Relaxed structures from a DFT study of interstitial Cr at the intrinsic stacking fault on (111) in Si (Fd-3m)

They can include metastable forms and reference structures, such as a clean host or a free molecule. Learned potentials proposed many of the starting structures, and made any amorphous part.

A guest at one site (CrSi192, charge +1, net moment 5 μB), relaxed in r2SCAN:
193
Lattice="11.5496 -6.6682 0 0 13.3363 0 0 0 25.1894" pbc="T T T"
Si 3.85 0.005 0.097
Si 11.546 -6.66 2.345
Si 5.774 -3.333 2.345
Si 9.623 -3.328 2.344
Si 7.702 0.008 2.345
Si 1.921 3.34 2.345
Si 5.778 3.34 2.345
Si 9.625 3.34 2.344
Si 0 6.673 2.344
Si 3.85 6.672 2.344
Si 7.699 6.673 2.344
Si 1.926 10.003 2.345
Si 3.85 0.005 2.43
Si 7.701 -4.441 3.129
Si 11.548 -4.439 3.13
Si 5.792 -1.116 3.143
Si 9.626 -1.106 3.129
Si 3.85 2.248 3.143
Si 7.702 2.229 3.13
Si 1.924 5.563 3.129
Si 5.775 5.563 3.129
Si 9.623 5.562 3.129
Si -0.001 8.895 3.129
Si 3.85 8.894 3.13
Si 1.908 12.22 3.143
Si 7.699 -4.441 5.486
Si 11.548 -4.44 5.487
Si 1.921 -1.108 5.498
Si 5.778 -1.108 5.498
Si 9.625 -1.106 5.486
Si 3.85 2.232 5.498
Si 7.7 2.228 5.487
Si 1.924 5.562 5.486
Si 5.775 5.562 5.486
Si 9.624 5.562 5.486
Si 0 8.896 5.486
Si 3.85 8.895 5.487
Si 9.624 -5.552 6.269
Si 3.85 -2.22 6.272
Si 7.704 -2.22 6.274
Si 1.923 1.118 6.272
Si 5.776 1.118 6.272
Si 9.625 1.116 6.269
Si 11.545 4.448 6.274
Si 0 4.451 6.269
Si 3.85 4.455 6.274
Si 7.7 4.451 6.269
Si 1.924 7.784 6.269
Si 5.775 7.784 6.269
Si 9.624 -5.552 8.624
Si 3.849 -2.218 8.626
Si 7.701 -2.219 8.628
Si 1.924 1.117 8.626
Si 5.775 1.117 8.626
Si 9.624 1.116 8.624
Si 11.548 4.45 8.628
Si -0.001 4.451 8.624
Si 3.849 4.452 8.628
Si 7.699 4.451 8.624
Si 1.924 7.784 8.625
Si 5.774 7.784 8.625
Si 5.775 -3.33 9.411
Si 9.626 -3.33 9.413
Si -0.001 0.005 9.411
Si 3.85 0.005 9.411
Si 7.7 0.005 9.411
Si 1.924 3.34 9.411
Si 5.775 3.34 9.411
Si 9.623 3.338 9.413
Si 0 6.673 9.411
Si 3.85 6.675 9.413
Si 7.699 6.673 9.411
Si 1.924 10.007 9.411
Si 5.775 -3.329 11.784
Si 9.625 -3.329 11.786
Si 0 0.006 11.784
Si 3.85 0.005 11.784
Si 7.7 0.006 11.784
Si 1.925 3.339 11.784
Si 5.775 3.339 11.784
Si 9.624 3.339 11.786
Si 0 6.673 11.785
Si 3.85 6.674 11.786
Si 7.7 6.673 11.785
Si 1.925 10.007 11.784
Si 9.625 -5.552 12.575
Si 3.85 -2.218 12.574
Si 7.699 -2.217 12.573
Si 1.925 1.116 12.574
Si 5.775 1.116 12.574
Si 9.625 1.116 12.575
Si 3.85 4.45 12.573
Si 0 4.451 12.575
Si 7.699 4.451 12.575
Si 1.925 7.785 12.575
Si 5.775 7.785 12.575
Si 0 11.119 12.573
Si 9.624 -5.552 14.948
Si 3.85 -2.218 14.947
Si 7.698 -2.217 14.945
Si 1.924 1.117 14.947
Si 5.775 1.117 14.947
Si 9.625 1.116 14.948
Si 3.85 4.449 14.945
Si 0 4.451 14.948
Si 7.7 4.451 14.948
Si 1.924 7.785 14.948
Si 5.775 7.784 14.948
Si 0.001 11.12 14.945
Si 5.775 -3.328 15.734
Si 9.623 -3.327 15.73
Si 0 0.005 15.734
Si 3.85 0.005 15.731
Si 7.699 0.005 15.734
Si 1.925 3.339 15.734
Si 5.774 3.339 15.734
Si 9.627 3.341 15.73
Si 0 6.674 15.736
Si 3.85 6.671 15.73
Si 7.7 6.674 15.736
Si 1.925 10.008 15.734
Si 11.547 -6.665 18.09
Si 5.777 -3.33 18.09
Si 9.617 -3.325 18.083
Si 3.85 0.005 18.086
Si 7.702 0.004 18.09
Si 1.925 3.342 18.09
Si 5.774 3.342 18.09
Si 9.632 3.344 18.083
Si 0 6.673 18.091
Si 3.85 6.665 18.084
Si 7.699 6.673 18.091
Si 1.922 10.006 18.09
Si 7.699 -4.441 18.876
Si 11.544 -4.437 18.855
Si 1.928 -1.104 18.869
Si 5.772 -1.104 18.869
Si 9.625 -1.105 18.876
Si 3.85 2.225 18.869
Si 7.705 2.231 18.855
Si 1.924 5.562 18.876
Si 5.776 5.562 18.876
Si 9.624 5.563 18.876
Si 0 8.895 18.876
Si 3.85 8.89 18.855
Si 7.691 -4.438 21.232
Si 11.48 -4.4 21.207
Si 5.789 -1.114 21.225
Si 9.619 -1.1 21.232
Si 3.85 2.244 21.225
Si 7.769 2.268 21.207
Si 1.922 5.554 21.232
Si 5.777 5.554 21.232
Si 9.63 5.568 21.232
Si 3.85 8.816 21.207
Si 0.008 8.898 21.232
Si 1.911 12.223 21.225
Si 7.704 -2.22 22.034
Si 11.542 -2.199 22.032
Si 9.644 1.114 22.032
Si 1.833 1.17 21.989
Si 5.867 1.17 21.989
Si 11.545 4.449 22.034
Si 3.85 4.456 22.034
Si 7.707 4.469 22.032
Si 1.913 7.769 22.032
Si 5.786 7.77 22.032
Si 9.605 7.782 22.032
Si 3.85 11.013 21.989
Cr 3.85 0.006 22.816
Si 9.623 -5.55 24.388
Si 7.704 -2.22 24.387
Si 11.547 -2.217 24.388
Si 1.909 1.126 24.398
Si 5.79 1.126 24.398
Si 9.626 1.118 24.388
Si 11.545 4.448 24.387
Si 3.85 4.455 24.387
Si 7.702 4.451 24.388
Si 1.925 7.782 24.388
Si 5.774 7.782 24.388
Si 3.85 11.101 24.398
Si 5.785 -3.331 25.176
Si 9.627 -3.33 25.178
Si 7.707 -0.002 25.176
Si 1.928 3.349 25.176
Si 5.772 3.349 25.176
Si 9.623 3.338 25.178
Si 0 6.673 25.177
Si 3.85 6.676 25.178
Si 7.7 6.674 25.177
Si 11.543 6.666 25.176
Si 1.915 10.005 25.176

A guest at one site (CrSi192, charge +1, net moment 5 μB), relaxed in r2SCAN:
193
Lattice="11.5496 -6.6682 0 0 13.3363 0 0 0 25.1894" pbc="T T T"
Si 5.774 -3.334 2.326
Si 9.624 -3.334 2.326
Si -0.001 0 2.328
Si 3.849 0 2.328
Si 7.699 0 2.328
Si 1.925 3.334 2.328
Si 5.774 3.334 2.328
Si 9.624 3.334 2.326
Si -0.001 6.668 2.326
Si 3.849 6.668 2.328
Si 7.699 6.668 2.326
Si 1.924 10.002 2.326
Si 7.699 -4.446 3.107
Si 1.924 -1.111 3.11
Si 5.774 -1.111 3.11
Si 9.625 -1.112 3.11
Si 0 2.223 3.11
Si 3.849 2.223 3.112
Si 7.699 2.223 3.11
Si 1.924 5.557 3.11
Si 5.774 5.557 3.11
Si 9.623 5.556 3.11
Si -0.001 8.891 3.107
Si 3.849 8.892 3.11
Si 7.699 -4.446 5.463
Si 1.924 -1.112 5.467
Si 5.774 -1.112 5.467
Si 9.625 -1.112 5.467
Si -0.001 2.223 5.467
Si 3.849 2.223 5.469
Si 7.699 2.223 5.467
Si 1.924 5.557 5.467
Si 5.774 5.557 5.467
Si 9.623 5.556 5.467
Si -0.001 8.891 5.463
Si 3.849 8.892 5.467
Si 9.623 -5.557 6.247
Si 7.7 -2.224 6.247
Si 1.924 1.111 6.25
Si 5.775 1.111 6.25
Si 9.625 1.111 6.247
Si 3.849 4.446 6.25
Si 11.548 4.444 6.247
Si 1.924 7.781 6.247
Si 5.775 7.781 6.247
Si 3.849 -2.221 6.251
Si 0.001 4.445 6.251
Si 7.698 4.445 6.251
Si 3.849 -2.223 8.608
Si 7.7 -2.227 8.601
Si 1.923 1.11 8.606
Si 5.775 1.11 8.606
Si 9.628 1.112 8.601
Si -0.001 4.445 8.608
Si 3.849 4.447 8.606
Si 7.699 4.445 8.608
Si 11.547 4.441 8.601
Si 1.921 7.782 8.601
Si 5.777 7.783 8.601
Si 9.62 7.78 8.601
Si 5.775 -3.333 9.393
Si 9.625 -3.336 9.393
Si 3.849 0.003 9.391
Si 7.704 -0.003 9.382
Si 1.927 3.332 9.391
Si 5.771 3.332 9.391
Si 9.623 3.332 9.393
Si 0.001 6.668 9.393
Si 3.849 6.674 9.382
Si 7.697 6.668 9.393
Si 11.544 6.665 9.382
Si 1.923 10.004 9.393
Si 5.776 -3.329 11.766
Si 9.627 -3.338 11.766
Si 3.849 -0.01 11.77
Si 7.744 -0.026 11.752
Si 1.916 3.339 11.77
Si 5.783 3.339 11.77
Si 9.621 3.33 11.766
Si 11.504 6.642 11.753
Si 0.005 6.667 11.766
Si 3.85 6.72 11.752
Si 7.694 6.667 11.766
Si 1.923 10.007 11.766
Si 1.871 1.08 12.54
Si 5.828 1.08 12.54
Si 3.849 4.507 12.54
Si 7.704 -2.235 12.569
Si 11.544 -2.22 12.571
Si 9.637 1.113 12.569
Si 7.704 4.448 12.571
Si 11.544 4.433 12.569
Si 1.916 7.789 12.569
Si 5.782 7.79 12.569
Si 9.611 7.781 12.569
Si 3.849 11.107 12.571
Cr 3.85 2.223 13.762
Si 7.704 -2.235 14.941
Si 11.545 -2.22 14.94
Si 9.637 1.113 14.941
Si 7.703 4.448 14.94
Si 11.544 4.433 14.941
Si 1.916 7.79 14.941
Si 5.782 7.79 14.941
Si 9.611 7.781 14.941
Si 3.849 11.109 14.94
Si 1.869 1.08 14.973
Si 5.829 1.079 14.973
Si 3.849 4.509 14.973
Si 5.776 -3.329 15.741
Si 9.628 -3.338 15.741
Si 3.85 -0.01 15.738
Si 1.916 3.339 15.738
Si 5.783 3.339 15.738
Si 9.62 3.33 15.741
Si 0.005 6.667 15.741
Si 7.694 6.667 15.741
Si 1.923 10.008 15.741
Si 7.746 -0.027 15.755
Si 11.503 6.642 15.755
Si 3.85 6.722 15.755
Si 5.775 -3.334 18.096
Si 9.623 -3.335 18.096
Si 3.849 0.004 18.098
Si 7.703 -0.003 18.108
Si 1.927 3.332 18.098
Si 5.771 3.332 18.098
Si 9.625 3.333 18.096
Si 0 6.669 18.096
Si 3.849 6.673 18.108
Si 7.699 6.669 18.096
Si 11.545 6.666 18.108
Si 1.923 10.002 18.096
Si 7.699 -4.445 18.881
Si 11.548 -4.445 18.879
Si 5.774 -1.113 18.879
Si 9.629 -1.114 18.884
Si 3.849 2.223 18.883
Si 7.7 2.223 18.879
Si 1.923 5.557 18.879
Si 5.776 5.557 18.879
Si 9.619 5.554 18.884
Si -0.001 8.891 18.881
Si 3.849 8.897 18.884
Si 1.924 12.223 18.879
Si 7.699 -4.446 21.237
Si 1.925 -1.111 21.237
Si 5.773 -1.111 21.237
Si 9.625 -1.112 21.24
Si 0 2.223 21.237
Si 3.849 2.223 21.24
Si 7.698 2.223 21.237
Si 1.924 5.556 21.237
Si 5.774 5.556 21.237
Si 9.623 5.556 21.24
Si -0.001 8.891 21.237
Si 3.849 8.892 21.24
Si 9.624 -5.557 22.02
Si 3.849 -2.221 22.021
Si 7.699 -2.223 22.02
Si 1.924 1.111 22.021
Si 5.775 1.111 22.021
Si 9.624 1.112 22.02
Si 0.001 4.445 22.021
Si 3.849 4.446 22.021
Si 7.698 4.445 22.021
Si 1.924 7.779 22.02
Si 5.774 7.779 22.02
Si 0 11.114 22.02
Si 9.624 -5.557 24.377
Si 3.849 -2.222 24.378
Si 7.699 -2.223 24.377
Si 1.924 1.111 24.378
Si 5.774 1.111 24.378
Si 9.624 1.111 24.377
Si 0 4.445 24.378
Si 3.849 4.445 24.378
Si 7.698 4.445 24.378
Si 1.924 7.779 24.377
Si 5.774 7.779 24.377
Si 0 11.114 24.377
Si 5.774 -3.334 25.159
Si 9.624 -3.334 25.159
Si -0.001 0 25.16
Si 3.849 0 25.161
Si 7.699 0 25.16
Si 1.925 3.334 25.161
Si 5.774 3.334 25.16
Si 9.624 3.334 25.159
Si -0.001 6.668 25.159
Si 3.849 6.668 25.16
Si 7.699 6.668 25.159
Si 1.925 10.002 25.159

A guest at one site (CrSi192, charge +1, net moment 5 μB), relaxed in r2SCAN:
193
Lattice="11.5496 -6.6682 0 0 13.3363 0 0 0 25.1894" pbc="T T T"
Si 5.774 -3.334 2.332
Si 9.624 -3.334 2.332
Si 3.849 0 2.334
Si 7.7 -0.001 2.335
Si 1.924 3.334 2.334
Si 5.774 3.334 2.334
Si 9.624 3.334 2.332
Si -0.001 6.668 2.332
Si 3.849 6.67 2.335
Si 7.699 6.668 2.332
Si 11.547 6.667 2.335
Si 1.924 10.002 2.332
Si 7.699 -4.445 3.115
Si 1.924 -1.112 3.115
Si 5.774 -1.112 3.115
Si 9.625 -1.112 3.116
Si -0.001 2.223 3.115
Si 3.849 2.223 3.115
Si 7.699 2.223 3.115
Si 1.924 5.557 3.115
Si 5.774 5.557 3.115
Si 9.622 5.556 3.116
Si -0.001 8.891 3.115
Si 3.849 8.892 3.116
Si 7.699 -4.446 5.472
Si 1.924 -1.111 5.472
Si 5.774 -1.111 5.472
Si 9.624 -1.112 5.472
Si -0.001 2.223 5.472
Si 3.849 2.223 5.472
Si 7.699 2.223 5.472
Si 1.924 5.556 5.472
Si 5.774 5.556 5.472
Si 9.623 5.556 5.472
Si -0.001 8.891 5.472
Si 3.849 8.892 5.472
Si 9.624 -5.557 6.253
Si 3.849 -2.222 6.254
Si 7.699 -2.222 6.253
Si 1.924 1.111 6.254
Si 5.774 1.111 6.254
Si 9.623 1.111 6.253
Si 0 4.445 6.254
Si 3.849 4.445 6.254
Si 7.698 4.445 6.254
Si 1.925 7.779 6.253
Si 5.773 7.779 6.253
Si -0.001 11.114 6.253
Si 9.625 -5.557 8.607
Si 7.698 -2.222 8.607
Si 11.547 -2.222 8.609
Si 1.924 1.111 8.61
Si 5.774 1.111 8.61
Si 9.622 1.111 8.607
Si 3.849 4.445 8.61
Si 7.699 4.446 8.609
Si 1.925 7.778 8.607
Si 5.773 7.778 8.607
Si -0.001 11.115 8.607
Si 3.849 11.112 8.609
Si 9.622 -3.334 9.392
Si 0 0 9.398
Si 3.849 -0.001 9.396
Si 7.698 0 9.398
Si 11.548 0.002 9.392
Si 1.923 3.334 9.396
Si 5.774 3.334 9.396
Si 9.626 3.334 9.392
Si 3.849 6.667 9.398
Si 7.699 6.67 9.392
Si 1.923 10.001 9.392
Si 5.775 10.001 9.392
Si 11.548 -6.669 11.772
Si 9.618 -3.335 11.764
Si 3.849 -0.001 11.77
Si 7.7 0 11.772
Si 11.547 0.006 11.764
Si 1.923 3.335 11.77
Si 5.775 3.335 11.77
Si 9.63 3.333 11.764
Si 3.849 6.669 11.772
Si 7.701 6.674 11.764
Si 1.92 9.998 11.764
Si 5.778 9.998 11.764
Si 11.541 -2.219 12.543
Si 7.706 4.45 12.543
Si 3.849 11.105 12.543
Si 9.625 -5.555 12.563
Si 7.697 -2.223 12.563
Si 1.926 1.112 12.559
Si 5.772 1.112 12.559
Si 9.623 1.113 12.563
Si 3.849 4.443 12.559
Si 1.923 7.777 12.563
Si 5.775 7.778 12.563
Si 0.001 11.113 12.563
Si 9.629 -5.55 14.935
Si 7.691 -2.221 14.935
Si 11.479 -2.183 14.91
Si 1.909 1.103 14.93
Si 5.789 1.102 14.93
Si 9.619 1.118 14.935
Si 3.849 4.463 14.93
Si 7.768 4.486 14.91
Si 1.921 7.772 14.935
Si 5.777 7.772 14.935
Si 3.849 11.033 14.91
Si 0.007 11.115 14.935
Si 9.605 -3.337 15.74
Si 3.849 -0.108 15.698
Si 7.705 -0.003 15.742
Si 11.542 0.018 15.74
Si 9.643 3.332 15.74
Si 1.831 3.388 15.699
Si 5.868 3.388 15.699
Si 3.849 6.675 15.742
Si 7.706 6.686 15.74
Si 11.543 6.665 15.741
Si 1.912 9.987 15.74
Si 5.786 9.987 15.74
Cr 3.849 2.223 16.516
Si 9.622 -3.332 18.094
Si 3.849 -0.019 18.104
Si 7.703 -0.003 18.094
Si 11.546 0.001 18.094
Si 1.908 3.343 18.104
Si 5.79 3.343 18.104
Si 9.626 3.336 18.094
Si 3.849 6.673 18.094
Si 7.701 6.669 18.094
Si 11.544 6.665 18.094
Si 1.925 9.999 18.094
Si 5.773 9.999 18.094
Si 11.542 -4.453 18.882
Si 7.699 -4.445 18.883
Si 5.784 -1.114 18.882
Si 9.626 -1.113 18.884
Si 7.706 2.215 18.882
Si 1.927 5.567 18.882
Si 5.771 5.567 18.882
Si 9.622 5.556 18.884
Si -0.001 8.891 18.883
Si 3.849 8.893 18.884
Si 1.914 12.222 18.882
Si 3.849 2.223 18.989
Si 7.699 -4.445 21.239
Si 11.546 -4.443 21.24
Si 5.773 -1.115 21.24
Si 9.623 -1.111 21.24
Si 7.702 2.225 21.24
Si 1.92 5.558 21.24
Si 5.778 5.558 21.24
Si 9.625 5.557 21.24
Si -0.001 8.891 21.239
Si 3.849 8.89 21.24
Si 1.925 12.221 21.24
Si 3.849 2.223 21.323
Si 7.7 -2.224 22.025
Si 11.547 -2.222 22.026
Si 1.907 1.102 22.037
Si 5.791 1.102 22.037
Si 9.625 1.111 22.025
Si 7.701 4.447 22.026
Si 11.548 4.444 22.025
Si 3.849 4.465 22.037
Si 1.924 7.781 22.025
Si 5.774 7.781 22.025
Si 9.623 7.779 22.025
Si 3.849 11.111 22.026
Si 9.623 -5.557 24.382
Si 7.699 -2.223 24.382
Si 11.548 -2.222 24.382
Si 1.92 1.109 24.393
Si 5.777 1.109 24.393
Si 9.624 1.112 24.382
Si 3.849 4.449 24.393
Si 7.7 4.446 24.382
Si 1.924 7.78 24.382
Si 5.774 7.78 24.382
Si -0.001 11.113 24.382
Si 3.849 11.113 24.382
Si 5.774 -3.334 25.165
Si 9.624 -3.334 25.165
Si 3.849 -0.002 25.167
Si 7.703 -0.002 25.169
Si 1.922 3.335 25.167
Si 5.776 3.335 25.167
Si 9.624 3.334 25.165
Si -0.001 6.669 25.165
Si 3.849 6.673 25.169
Si 7.699 6.669 25.165
Si 11.545 6.666 25.169
Si 1.924 10.002 25.165

A guest at one site (CrSi192, charge +1, net moment 5 μB), relaxed in r2SCAN:
193
Lattice="11.5496 -6.6682 0 0 13.3363 0 0 0 25.1894" pbc="T T T"
Si 5.776 -3.329 2.344
Si 9.625 -3.328 2.34
Si 0 0.006 2.342
Si 3.85 0.006 2.342
Si 7.7 0.005 2.34
Si 1.925 3.341 2.344
Si 5.775 3.34 2.34
Si 9.623 3.339 2.344
Si 0 6.674 2.341
Si 3.85 6.674 2.341
Si 7.7 6.674 2.34
Si 1.925 10.008 2.342
Si 7.701 -4.44 3.124
Si 1.925 -1.106 3.124
Si 5.775 -1.106 3.124
Si 9.625 -1.106 3.124
Si 0 2.229 3.124
Si 3.85 2.229 3.124
Si 7.698 2.228 3.124
Si 1.925 5.564 3.124
Si 5.775 5.563 3.123
Si 9.624 5.563 3.124
Si 0 8.896 3.124
Si 3.85 8.896 3.124
Si 7.7 -4.44 5.48
Si 1.925 -1.106 5.481
Si 5.774 -1.106 5.48
Si 9.625 -1.106 5.48
Si 0 2.228 5.48
Si 3.85 2.228 5.48
Si 7.699 2.228 5.48
Si 1.925 5.563 5.48
Si 5.775 5.562 5.48
Si 9.625 5.562 5.48
Si 0 8.897 5.48
Si 3.85 8.897 5.48
Si 9.625 -5.551 6.263
Si 3.85 -2.217 6.262
Si 7.699 -2.217 6.261
Si 1.925 1.117 6.262
Si 5.774 1.117 6.263
Si 9.625 1.118 6.261
Si 0.001 4.451 6.261
Si 3.849 4.451 6.261
Si 7.7 4.451 6.261
Si 1.925 7.786 6.263
Si 5.775 7.786 6.261
Si 0 11.119 6.262
Si 9.623 -5.551 8.617
Si 3.85 -2.217 8.618
Si 7.698 -2.217 8.615
Si 1.925 1.117 8.618
Si 5.776 1.117 8.617
Si 9.625 1.118 8.615
Si 0.001 4.45 8.615
Si 3.849 4.45 8.615
Si 7.701 4.451 8.615
Si 1.925 7.784 8.618
Si 5.774 7.786 8.615
Si 0 11.119 8.618
Si 5.774 -3.328 9.406
Si 9.624 -3.327 9.401
Si -0.001 0.006 9.404
Si 3.85 0.006 9.404
Si 7.702 0.005 9.4
Si 1.925 3.339 9.406
Si 5.775 3.341 9.401
Si 9.625 3.34 9.406
Si -0.001 6.672 9.401
Si 3.851 6.672 9.401
Si 7.698 6.673 9.4
Si 1.925 10.007 9.404
Si 5.776 -3.329 11.781
Si 9.623 -3.323 11.773
Si -0.001 0.006 11.779
Si 3.851 0.006 11.779
Si 7.707 0.004 11.773
Si 11.546 0.001 11.773
Si 1.925 3.34 11.781
Si 5.777 3.345 11.773
Si 9.624 3.339 11.781
Si 3.854 6.669 11.773
Si 7.693 6.672 11.773
Si 1.925 10.006 11.779
Si 9.617 -5.548 12.551
Si 3.848 -2.217 12.567
Si 7.699 -2.216 12.571
Si 1.925 1.114 12.567
Si 5.782 1.12 12.551
Si 9.627 1.116 12.571
Si -0.001 4.449 12.571
Si 3.851 4.449 12.571
Si 7.701 4.452 12.571
Si 1.925 7.776 12.551
Si 5.772 7.785 12.571
Si 0.002 11.12 12.567
Si 9.555 -5.512 14.918
Si 3.865 -2.226 14.938
Si 7.695 -2.211 14.943
Si 11.547 -2.225 14.943
Si 1.925 1.134 14.938
Si 9.633 1.118 14.943
Si 5.845 1.156 14.918
Si 3.853 4.443 14.943
Si 11.534 4.442 14.938
Si 7.705 4.457 14.943
Si 1.925 7.705 14.918
Si 5.767 7.786 14.943
Si 11.456 -6.609 15.707
Si 5.781 -3.332 15.75
Si 9.618 -3.311 15.748
Si 7.72 0.003 15.748
Si 11.538 -0.01 15.748
Si 3.943 0.059 15.707
Si 1.925 3.346 15.75
Si 9.619 3.336 15.75
Si 5.782 3.357 15.748
Si 3.862 6.658 15.748
Si 7.681 6.671 15.748
Si 1.925 9.9 15.707
Cr 1.925 -1.105 16.525
Si 11.533 -6.654 18.112
Si 5.779 -3.332 18.102
Si 9.622 -3.328 18.102
Si 3.866 0.015 18.112
Si 7.702 0.007 18.102
Si 1.925 3.344 18.102
Si 5.777 3.34 18.102
Si 9.62 3.337 18.102
Si 0.001 6.671 18.102
Si 3.849 6.671 18.103
Si 7.698 6.675 18.102
Si 1.925 9.988 18.112
Si 7.702 -4.441 18.892
Si 5.782 -1.114 18.89
Si 9.625 -1.106 18.891
Si 0.003 2.238 18.89
Si 3.847 2.238 18.89
Si 7.698 2.227 18.892
Si 11.54 2.226 18.89
Si 1.925 5.564 18.892
Si 5.775 5.562 18.891
Si 9.618 5.555 18.89
Si 3.86 8.894 18.89
Si 1.925 -1.106 18.998
Si 7.699 -4.439 21.248
Si 11.546 -4.439 21.248
Si 5.778 -1.103 21.248
Si 9.625 -1.106 21.248
Si 3.854 2.23 21.248
Si 7.701 2.229 21.248
Si 1.925 5.561 21.248
Si 5.775 5.562 21.248
Si 9.622 5.565 21.248
Si 0.001 8.892 21.248
Si 3.849 8.892 21.248
Si 1.925 -1.106 21.332
Si 9.623 -5.55 22.034
Si 3.867 -2.227 22.046
Si 7.701 -2.218 22.033
Si 1.925 1.136 22.045
Si 5.777 1.118 22.034
Si 9.624 1.116 22.033
Si 11.533 4.441 22.046
Si 0 4.452 22.033
Si 3.85 4.452 22.033
Si 7.699 4.451 22.033
Si 1.925 7.783 22.034
Si 5.776 7.784 22.033
Si 9.624 -5.551 24.39
Si 3.853 -2.219 24.401
Si 7.7 -2.217 24.39
Si 1.925 1.121 24.401
Si 5.775 1.117 24.39
Si 9.625 1.117 24.39
Si 11.546 4.449 24.401
Si 0 4.451 24.39
Si 3.85 4.451 24.39
Si 7.699 4.451 24.39
Si 1.925 7.784 24.39
Si 5.775 7.785 24.39
Si 11.548 -6.662 25.175
Si 5.779 -3.331 25.178
Si 9.625 -3.328 25.173
Si 3.852 0.007 25.175
Si 7.7 0.005 25.173
Si 1.925 3.344 25.178
Si 5.775 3.34 25.173
Si 9.621 3.337 25.178
Si 0 6.674 25.173
Si 3.85 6.674 25.173
Si 7.7 6.674 25.173
Si 1.925 10.006 25.175
